Relaxed crystal structures

Ti4TaIr3 (Im-3m), relaxed in r2SCAN:
{"group": "Im-3m", "cell": {"a": 6.239}, "sites": [["Ta", "2a", 0, 0, 0], ["Ir", "6b", 0, 0.5, 0.5], ["Ti", "8c", 0.25, 0.25, 0.25]]}
